Relaxed surfaces of V7Sn (I4/mmm)

Miller indices refer to the conventional cell with roughly a = 4.3 Å, c = 12.3 Å. A slab's termination, or an adsorbate's site, needn't be the most stable one. Unless it was free, the lattice is the bulk crystal's, which may come from another functional.

A (001) slab (3 Sn and 21 V atoms), relaxed in PBEsol with the first 12 atoms held:
24
Lattice="4.2582 0 0 0 4.2582 0 0 0 31.2583" pbc="T T F"
Sn 0 0 11.719
V 2.129 2.129 11.719
V 2.129 0 13.41
V 0 2.129 13.41
V 0 0 14.813
V 2.129 2.129 14.755
V 2.129 0 16.158
V 0 2.129 16.158
V 0 0 17.849
Sn 2.129 2.129 17.849
V 2.129 0 19.539
V 0 2.129 19.539
V 2.129 0 7.378
V 0 2.129 7.378
V 0 0 8.629
V 2.129 2.129 8.643
V 2.129 0 10.026
V 0 2.129 10.026
V 0 0 20.886
V 2.129 2.129 20.982
V 2.129 0 22.343
V 0 2.129 22.343
V 2.129 2.129 23.706
Sn 0 0 24.097

A (112) slab (8 Sn and 56 V atoms), relaxed in PBEsol:
64
Lattice="6.022 0 0 0 13.6585 0 0 0 25.3958" pbc="T T F"
V 0 2.655 7.561
V 3.011 2.811 7.624
V 1.581 0.872 8.199
V 4.441 0.872 8.199
Sn 0 5.526 8.296
V 1.675 7.712 8.313
V 4.347 7.712 8.313
Sn 0 12.26 8.286
V 3.011 5.712 8.711
V 3.011 12.465 8.71
V 1.483 3.409 9.247
V 4.539 3.409 9.247
V 1.382 10.162 9.326
V 4.64 10.162 9.326
V 0 8.258 10.006
V 3.011 1.429 10.055
V 0 1.468 10.051
V 3.011 8.283 10.117
V 1.485 6.296 10.666
V 4.537 6.296 10.666
V 1.475 13.114 10.652
V 4.546 13.114 10.652
V 0 4.207 11.338
V 0 10.973 11.291
Sn 3.011 10.976 11.326
Sn 3.011 4.144 11.372
V 1.526 1.956 12.008
V 4.496 1.956 12.008
V 1.496 8.824 12.003
V 4.525 8.824 12.003
V 0 0.065 12.636
V 3.011 0.108 12.706
V 0 6.913 12.689
V 3.011 6.956 12.76
V 1.485 5.065 13.388
V 4.537 5.065 13.388
V 1.515 11.855 13.393
V 4.507 11.855 13.393
Sn 0 2.877 14.024
V 3.011 2.814 14.058
Sn 0 9.703 14.07
V 3.011 9.707 14.104
V 1.526 0.725 14.73
V 4.496 0.725 14.73
V 1.535 7.565 14.744
V 4.486 7.565 14.744
V 0 5.592 15.341
V 3.011 5.553 15.345
V 0 12.396 15.279
V 3.011 12.421 15.39
V 1.528 3.612 16.149
V 4.494 3.612 16.149
V 1.629 10.517 16.07
V 4.393 10.517 16.07
V 0 1.309 16.685
V 0 8.215 16.686
Sn 3.011 1.495 17.1
Sn 3.011 8.419 17.11
V 1.336 12.967 17.083
V 4.686 12.967 17.083
V 1.43 6.149 17.197
V 4.592 6.149 17.197
V 0 4.21 17.772
V 3.011 4.366 17.835

A (100) slab (5 Sn and 35 V atoms), relaxed in PBEsol:
40
Lattice="4.2582 0 0 0 12.2593 0 0 0 23.0763" pbc="T T F"
Sn 0 6.13 6.869
V 2.129 1.714 7.386
V 0 3.106 7.375
V 0 9.153 7.375
V 2.129 10.546 7.386
V 0 0 7.506
V 2.129 4.547 7.573
V 2.129 7.712 7.573
V 0 4.507 9.32
V 0 7.752 9.32
V 0 1.65 9.382
V 2.129 3.067 9.436
V 2.129 6.13 9.397
V 2.129 9.193 9.436
V 0 10.609 9.382
Sn 2.129 0 9.496
V 0 0 11.538
V 2.129 1.745 11.538
V 0 3.098 11.538
V 2.129 4.438 11.538
Sn 0 6.13 11.538
V 2.129 7.821 11.538
V 0 9.161 11.538
V 2.129 10.514 11.538
Sn 2.129 0 13.58
V 2.129 3.067 13.641
V 2.129 9.193 13.641
V 0 1.65 13.695
V 2.129 6.13 13.679
V 0 10.609 13.695
V 0 4.507 13.756
V 0 7.752 13.756
V 2.129 4.547 15.503
V 2.129 7.712 15.503
V 0 0 15.57
V 2.129 1.714 15.69
V 0 3.106 15.702
V 0 9.153 15.702
V 2.129 10.546 15.69
Sn 0 6.13 16.208

A (118) slab (8 Sn and 56 V atoms), relaxed in PBEsol:
64
Lattice="6.022 0 0 3.011 13.514 0 0 0 25.2035" pbc="T T F"
V 1.566 2.097 7.503
V 4.456 2.097 7.503
Sn 3.011 10.826 7.732
V 3.011 4 7.922
V 6.022 3.971 7.965
V 6.022 11.011 8.068
V 1.344 5.871 8.561
V 4.678 5.871 8.561
V 4.591 12.931 8.587
V 7.453 12.931 8.587
Sn 6.022 8.198 8.884
V 6.022 1.381 9.187
V 3.011 8.205 9.239
V 3.011 1.432 9.284
V 1.526 3.392 9.829
V 4.496 3.392 9.829
V 4.533 10.242 9.941
V 7.511 10.242 9.941
V 6.022 5.456 10.534
V 3.011 12.23 10.506
V 6.022 12.226 10.539
Sn 3.011 5.505 10.645
V 1.442 0.65 11.1
V 4.58 0.65 11.1
V 4.531 7.648 11.271
V 7.513 7.648 11.271
V 3.011 9.504 11.876
V 3.011 2.808 11.965
Sn 6.022 2.79 11.984
V 6.022 9.549 11.95
V 4.532 11.464 12.412
V 7.512 11.464 12.412
V 1.49 4.927 12.792
V 4.532 4.927 12.792
Sn 3.011 0.087 13.22
V 6.022 0.069 13.239
V 6.022 6.842 13.253
V 3.011 6.887 13.327
V 4.531 8.743 13.932
V 7.513 8.743 13.932
V 1.569 2.227 14.103
V 4.453 2.227 14.103
Sn 3.011 10.886 14.559
V 3.011 4.161 14.698
V 6.022 4.165 14.664
V 6.022 10.935 14.669
V 1.489 6.149 15.263
V 4.533 6.149 15.263
V 4.496 12.999 15.374
V 7.548 12.999 15.374
V 6.022 1.445 15.919
V 3.011 1.496 16.017
V 3.011 8.186 15.965
Sn 6.022 8.193 16.319
V 1.431 3.46 16.616
V 4.591 3.46 16.616
V 4.678 10.52 16.643
V 7.366 10.52 16.643
V 6.022 5.38 17.135
V 6.022 12.42 17.239
V 3.011 12.392 17.281
Sn 3.011 5.565 17.472
V 1.445 0.781 17.701
V 4.577 0.781 17.701

A (116) slab (14 Sn and 98 V atoms), relaxed in PBEsol:
112
Lattice="6.022 0 0 0 21.8327 0 0 0 26.3949" pbc="T T F"
Sn 3.011 0.081 7.233
V 0 0.305 7.586
V 1.472 2.269 7.938
V 4.55 2.269 7.938
V 1.564 13.089 8.063
V 4.457 13.089 8.063
V 3.011 4.189 8.177
V 3.011 15.067 8.249
V 0 4.214 8.271
V 0 15.029 8.288
Sn 0 8.487 8.559
Sn 0 19.392 8.626
V 1.362 6.123 8.684
V 4.66 6.123 8.684
V 1.325 17.032 8.676
V 4.697 17.032 8.676
V 3.011 8.424 9.009
V 3.011 19.375 8.991
V 1.584 10.561 9.451
V 4.437 10.561 9.451
V 1.485 21.537 9.481
V 4.537 21.537 9.481
V 3.011 1.78 9.846
V 0 12.617 9.816
V 0 1.789 9.886
V 3.011 12.674 9.891
V 1.536 3.8 10.199
V 4.486 3.8 10.199
V 1.518 14.684 10.189
V 4.504 14.684 10.189
V 0 5.926 10.695
V 0 16.812 10.682
Sn 3.011 5.962 10.801
Sn 3.011 16.855 10.765
V 1.495 8.16 11.049
V 4.527 8.16 11.049
V 1.497 19.06 11.059
V 4.525 19.06 11.059
V 0 10.143 11.414
V 3.011 10.116 11.425
V 3.011 21.032 11.415
V 0 21.073 11.481
V 1.504 1.282 11.783
V 4.518 1.282 11.783
V 1.458 12.132 11.787
V 4.564 12.132 11.787
Sn 0 3.465 12.415
V 3.011 3.472 12.406
Sn 0 14.371 12.411
V 3.011 14.366 12.386
V 1.493 5.679 12.996
V 4.529 5.679 12.996
V 1.51 16.589 12.992
V 4.512 16.589 12.992
V 0 7.642 13.172
V 3.011 7.667 13.222
V 0 18.553 13.18
V 3.011 18.589 13.215
V 1.518 9.63 13.399
V 4.504 9.63 13.399
V 1.501 20.552 13.403
V 4.52 20.552 13.403
V 0 0.942 14.009
Sn 3.011 0.938 13.984
V 0 11.837 13.989
Sn 3.011 11.844 13.98
V 1.553 3.176 14.608
V 4.469 3.176 14.608
V 1.507 14.027 14.612
V 4.515 14.027 14.612
V 3.011 16.068 14.914
V 0 5.192 14.97
V 3.011 5.165 14.981
V 0 16.109 14.98
V 1.516 7.149 15.346
V 4.506 7.149 15.346
V 1.514 18.081 15.336
V 4.508 18.081 15.336
Sn 0 9.347 15.594
Sn 0 20.287 15.629
V 3.011 9.383 15.7
V 3.011 20.329 15.713
V 1.493 0.625 16.206
V 4.529 0.625 16.206
V 1.475 11.509 16.196
V 4.547 11.509 16.196
V 0 2.635 16.504
V 0 13.529 16.549
V 3.011 13.52 16.509
V 3.011 2.692 16.579
V 1.427 4.747 16.944
V 4.595 4.747 16.944
V 1.526 15.604 16.914
V 4.496 15.604 16.914
V 0 6.884 17.386
V 0 17.766 17.404
V 1.649 9.185 17.71
V 4.373 9.185 17.71
V 1.686 20.109 17.719
V 4.336 20.109 17.719
Sn 3.011 6.822 17.836
Sn 3.011 17.749 17.769
V 0 0.242 18.146
V 3.011 0.28 18.107
V 3.011 11.094 18.124
V 0 11.12 18.217
V 1.446 2.219 18.332
V 4.575 2.219 18.332
V 1.539 13.04 18.457
V 4.483 13.04 18.457
V 3.011 15.004 18.809
Sn 0 15.228 19.162

A (101) slab (6 Sn and 42 V atoms), relaxed in PBEsol:
48
Lattice="6.8293 0 0 2.655 8.0919 0 0 0 26.6273" pbc="T T F"
Sn 8.062 6.34 7.32
V 1.994 3.713 8.126
V 3.354 8.027 8.138
V 3.889 5.428 8.339
V 2.903 1.318 8.447
V 4.746 3.017 8.744
V 5.852 6.96 8.788
V 5.498 0.415 9.388
V 6.852 4.511 9.39
V 0.757 2.025 9.694
V 2.178 5.992 9.856
V 2.753 3.569 10.31
V 4.037 7.658 10.315
V 3.379 1.139 10.708
V 4.701 5.171 10.678
Sn 5.504 2.677 11.331
Sn 6.82 6.722 11.332
V 6.322 0.17 11.907
V 7.652 4.205 11.914
V 1.432 1.772 12.317
V 2.771 5.814 12.322
V 3.322 3.397 12.747
V 4.638 7.444 12.758
V 4.174 0.871 13.314
V 5.502 4.917 13.314
V 6.366 2.39 13.87
V 7.681 6.437 13.88
V 1.403 4.021 14.305
V 2.742 8.062 14.31
V 2.026 1.572 14.72
V 3.352 5.629 14.714
Sn 4.183 3.112 15.295
Sn 5.499 7.157 15.296
V 4.97 0.603 15.92
V 6.302 4.664 15.95
V 6.966 2.176 16.313
V 8.25 6.265 16.317
V 1.996 3.842 16.771
V 3.417 7.809 16.933
V 2.851 1.327 17.239
V 4.151 5.323 17.237
V 5.151 2.874 17.839
V 6.257 6.817 17.883
V 5.446 0.425 18.181
V 7.114 4.406 18.288
V 0.82 1.807 18.489
V 2.18 6.121 18.502
Sn 2.942 3.494 19.308

A (112) slab (4 Sn and 28 V atoms), relaxed in PBEsol with the first 12 atoms held:
32
Lattice="6.022 0 0 0 6.8293 0 0 0 24.6375" pbc="T T F"
Sn 0 5.502 10.588
V 3.011 5.502 10.588
V 1.505 3.32 11.194
V 4.516 3.32 11.194
V 3.011 1.397 11.927
V 0 1.45 11.952
V 1.505 6.356 12.685
V 4.516 6.356 12.685
V 0 4.174 13.291
Sn 3.011 4.174 13.291
V 1.505 1.993 13.897
V 4.516 1.993 13.897
Sn 3.011 0.039 7.5
V 1.343 2.23 7.556
V 4.679 2.23 7.556
V 0 0.256 7.923
V 1.676 4.744 8.597
V 4.346 4.744 8.597
V 3.011 2.77 9.237
V 0 2.817 9.331
V 1.523 0.813 9.88
V 4.499 0.813 9.88
V 0 0.053 14.613
V 3.011 0.054 14.61
V 1.476 4.932 15.392
V 4.546 4.932 15.392
V 3.011 2.664 15.891
Sn 0 2.8 16.236
V 1.603 0.591 16.516
V 4.419 0.591 16.516
V 3.011 5.461 17.031
V 0 5.677 17.105

A (312) slab (8 Sn and 56 V atoms), relaxed in PBEsol:
64
Lattice="6.8293 0 0 1.5192 12.3743 0 0 0 25.069" pbc="T T F"
V 1.703 3.613 7.647
Sn 1.491 11.025 7.813
V 0.767 1.274 7.895
V 5.281 7.151 7.87
V 3.356 2.214 8.241
V 4.301 4.711 8.2
V 7.394 8.558 8.508
V 6.943 5.978 8.634
V 4.182 12.196 8.628
V 6.379 3.405 8.976
Sn 2.813 7.11 9.01
V 3.653 9.715 9.078
V 5.557 0.975 9.298
V 6.125 10.739 9.492
V 2.08 4.59 9.651
V 1.424 2.095 9.963
V 5.575 8.271 9.955
V 4.959 5.796 10.237
V 2.362 12.045 10.226
V 1.505 9.48 10.527
Sn 4.197 3.23 10.629
V 3.38 0.686 10.811
V 7.588 6.933 10.854
V 6.947 4.465 11.243
V 4.264 10.63 11.209
V 3.664 8.174 11.546
V 6.337 1.983 11.652
V 2.853 5.646 11.867
Sn 7.023 11.778 11.86
V 1.978 3.029 12.176
V 6.174 9.225 12.17
V 1.452 0.601 12.539
V 5.569 6.808 12.53
V 5.043 4.38 12.893
V 2.366 10.558 12.899
V 4.168 1.762 13.202
Sn 1.517 8.005 13.209
V 0.684 5.426 13.417
V 4.876 11.609 13.523
V 6.903 2.943 13.826
V 4.276 9.153 13.86
V 6.263 0.476 14.215
V 3.641 6.723 14.258
Sn 2.824 4.179 14.44
V 7.035 10.303 14.542
V 2.062 1.613 14.832
V 6.178 7.738 14.843
V 5.597 5.314 15.106
V 2.965 11.512 15.114
V 4.941 2.818 15.418
V 2.415 9.044 15.577
V 1.464 6.434 15.771
V 4.887 10.068 15.991
Sn 4.208 0.299 16.059
V 0.642 4.004 16.093
V 6.907 1.431 16.435
V 4.359 7.587 16.441
V 7.976 11.225 16.561
V 3.665 5.194 16.828
V 2.72 2.698 16.869
V 1.74 0.258 17.199
V 6.254 6.135 17.174
Sn 7.05 8.758 17.256
V 5.318 3.796 17.422

A (114) slab (5 Sn and 35 V atoms), relaxed in PBEsol:
40
Lattice="6.022 0 0 3.011 8.5928 0 0 0 23.3734" pbc="T T F"
Sn 3.011 2.305 6.988
V 6.022 2.36 7.489
V 3.011 6.547 7.458
V 6.022 6.556 7.492
V 4.689 8.551 7.525
V 7.355 8.551 7.525
V 4.54 4.532 7.603
V 7.504 4.532 7.603
V 4.482 6.522 9.444
V 7.562 6.522 9.444
V 3.011 0.134 9.531
V 1.51 2.417 9.51
V 4.512 2.417 9.51
V 3.011 4.475 9.534
Sn 6.022 0.183 9.615
V 6.022 4.444 9.552
V 4.524 4.34 11.544
V 7.52 4.34 11.544
V 3.011 2.327 11.656
V 6.022 2.35 11.717
V 3.011 6.635 11.687
Sn 6.022 6.635 11.687
V 1.513 0.337 11.83
V 4.509 0.337 11.83
V 3.011 0.233 13.821
V 6.022 0.202 13.839
Sn 3.011 4.494 13.758
V 6.022 4.543 13.842
V 1.501 2.26 13.864
V 4.521 2.26 13.864
V 4.482 6.748 13.929
V 7.562 6.748 13.929
V 1.529 0.145 15.771
V 4.493 0.145 15.771
V 4.689 4.719 15.849
V 7.355 4.719 15.849
V 3.011 2.318 15.885
V 3.011 6.723 15.915
V 6.022 6.714 15.881
Sn 6.022 2.372 16.385

A (316) slab (10 Sn and 70 V atoms), relaxed in PBEsol:
80
Lattice="9.1051 0 0 -1.1395 10.8567 0 0 0 26.1914" pbc="T T F"
V 0.247 8.988 7.652
V 2.79 9.394 7.746
Sn 4.032 5.444 8.02
V 5.59 9.604 7.991
V 0.05 0.05 8.324
V 2.639 0.511 8.537
V 6.703 6.28 8.571
V 5.109 1.161 8.716
V 0.01 6.751 8.735
Sn 1.06 2.821 8.76
V 2.316 7.467 8.787
V 7.544 2.192 9.149
V 4.948 7.988 9.27
V 7.512 8.661 9.434
V 3.654 3.098 9.518
V 6.004 3.986 9.71
V 0.899 9.369 9.812
V 8.408 4.579 9.919
V 3.429 10.027 9.917
V 2.044 5.205 10.179
Sn 5.988 10.682 10.415
V 0.624 0.498 10.59
V 4.666 5.762 10.664
V 3.113 1.087 10.862
V 7.038 6.541 10.851
V 5.511 1.866 11.01
V 0.369 7.218 11.034
V 8.083 2.479 11.404
Sn 2.968 7.802 11.427
V 1.649 3.02 11.634
V 5.589 8.438 11.879
V 4.04 3.714 11.965
V 8.037 9.158 11.989
V 1.345 9.859 12.176
V 6.482 4.463 12.257
Sn 0.029 5.007 12.523
V 3.994 10.44 12.576
V 2.645 5.553 12.907
V 7.764 0.183 12.972
V 1.072 0.934 13.05
V 5.046 6.268 13.142
V 7.459 7.019 13.219
V 3.473 1.649 13.284
V 0.985 7.619 13.615
Sn 6.089 2.195 13.668
V 8.741 2.739 13.935
V 3.633 8.2 14.015
V 2.078 3.488 14.226
V 6.047 8.901 14.202
V -0.611 9.621 14.312
V 4.469 4.182 14.557
V 7.14 4.723 14.787
Sn 2.01 10.257 14.764
V 0.607 5.336 15.181
V 4.609 10.84 15.158
V 8.186 0.661 15.34
V 3.005 6.115 15.329
V 1.452 1.44 15.527
V 5.494 6.704 15.602
Sn 8.095 7.377 15.777
V 4.074 1.997 16.012
V 6.815 2.623 16.272
V 1.55 8.032 16.274
V 4.079 8.69 16.379
V 0.114 3.216 16.482
V 2.464 4.104 16.673
V 6.571 9.397 16.757
V 0.03 10.07 16.921
V 7.679 5.01 17.042
Sn 5.058 4.381 17.431
V 2.663 10.592 17.404
V 6.108 0.451 17.456
V 1.009 6.041 17.475
V 8.52 0.922 17.62
V 3.479 6.691 17.655
V 6.067 7.152 17.868
Sn 2.086 1.758 18.171
V -0.612 8.454 18.2
V 2.188 8.664 18.446
V 4.732 9.07 18.54

A (1 1 10) slab (9 Sn and 63 V atoms), relaxed in PBEsol with the first 28 atoms held:
72
Lattice="6.022 0 0 0 16.2549 0 0 0 26.0515" pbc="T T F"
V 1.505 0.28 10.961
V 4.516 0.28 10.961
V 0 11.822 11.364
V 3.011 11.844 11.418
V 1.505 7.132 11.822
V 4.516 7.132 11.822
Sn 0 2.311 11.959
V 3.011 2.311 11.959
V 1.505 13.746 12.096
V 4.516 13.746 12.096
V 3.011 9.034 12.5
V 0 9.056 12.554
V 1.505 4.343 12.957
V 4.516 4.343 12.957
V 0 15.778 13.094
Sn 3.011 15.778 13.094
V 1.505 10.957 13.232
V 4.516 10.957 13.232
V 0 6.245 13.635
V 3.011 6.267 13.689
V 1.505 1.555 14.093
V 4.516 1.555 14.093
Sn 0 12.989 14.23
V 3.011 12.989 14.23
V 1.505 8.168 14.367
V 4.516 8.168 14.367
V 0 3.478 14.825
V 3.011 3.456 14.771
V 1.556 1.994 7.448
V 4.466 1.994 7.448
V 3.011 3.822 8.029
V 0 3.807 8.076
V 1.489 15.473 8.533
V 4.533 15.473 8.533
V 1.345 5.665 8.849
V 4.677 5.665 8.849
V 0 1.115 9.136
V 3.011 1.129 9.156
Sn 0 7.956 9.509
V 1.5 12.668 9.664
V 4.522 12.668 9.664
V 3.011 7.84 9.84
V 1.529 3.062 9.882
V 4.493 3.062 9.882
V 3.011 14.59 10.235
V 0 14.592 10.258
V 1.606 9.914 10.65
V 4.416 9.914 10.65
V 0 5.074 10.777
Sn 3.011 5.094 10.869
V 0 10.176 15.245
V 1.468 15.013 15.183
V 4.554 15.013 15.183
V 1.508 5.396 15.536
V 4.514 5.396 15.536
Sn 3.011 10.141 15.538
V 0 0.662 15.911
V 3.011 0.678 15.889
V 1.686 12.432 16.232
V 4.336 12.432 16.232
V 3.011 7.252 16.254
Sn 0 7.468 16.574
V 1.523 2.623 16.651
V 4.499 2.623 16.651
V 3.011 14.229 16.974
V 0 14.22 17.076
V 0 4.579 17.378
Sn 3.011 4.69 17.748
V 1.54 16.064 17.705
V 4.482 16.064 17.705
V 3.011 1.725 18.389
Sn 0 1.832 18.781

A (301) slab (8 Sn and 56 V atoms), relaxed in PBEsol with the first 24 atoms held:
64
Lattice="4.2582 0 0 -2.1291 18.5119 0 0 0 25.6453" pbc="T T F"
V 2.129 13.858 10.805
V 0 15.194 10.96
V 2.129 16.587 11.121
Sn 0 18.267 11.315
V 0 1.435 11.51
V 2.129 2.829 11.671
V 0 4.165 11.826
V 2.129 5.844 12.02
V 0 7.524 12.215
V 2.129 8.86 12.37
V 0 10.254 12.531
Sn 2.129 11.933 12.725
V 0 13.613 12.92
V 2.129 15.007 13.081
V 0 16.343 13.236
V 2.129 18.022 13.43
V 2.129 1.19 13.625
V 0 2.526 13.78
V 2.129 3.92 13.941
Sn 0 5.599 14.135
V 2.129 7.279 14.33
V 0 8.673 14.491
V 2.129 10.009 14.646
V 0 11.688 14.84
V 2.129 3.265 7.625
V 0 1.639 7.664
V 0 4.605 7.684
V 2.129 6.273 8.019
V 0 8.022 8.074
Sn 2.129 12.477 8.221
V 2.129 9.377 8.251
V 0 10.776 8.608
V 0 14.047 8.924
V 2.129 15.464 8.942
V 0 16.834 8.987
V 2.129 1.518 9.253
V 0 0.016 9.351
V 0 2.987 9.578
V 2.129 4.43 9.694
Sn 0 6.071 9.957
V 2.129 7.716 10.061
V 0 9.112 10.286
V 2.129 10.549 10.36
V 0 12.186 10.585
V 2.129 13.306 15.094
V 0 14.749 15.157
V 2.129 16.149 15.384
Sn 0 17.775 15.49
V 0 0.868 15.756
V 2.129 2.325 15.875
V 0 3.709 16.082
V 2.129 5.329 16.286
V 0 7.121 16.395
V 2.129 8.45 16.535
V 0 9.864 16.505
V 0 13.065 16.828
V 2.129 14.466 17.193
Sn 2.129 11.391 17.27
V 0 15.819 17.374
V 2.129 17.543 17.444
V 2.129 0.758 17.759
V 0 2.098 17.873
V 2.129 3.487 17.959
Sn 0 5.241 18.351
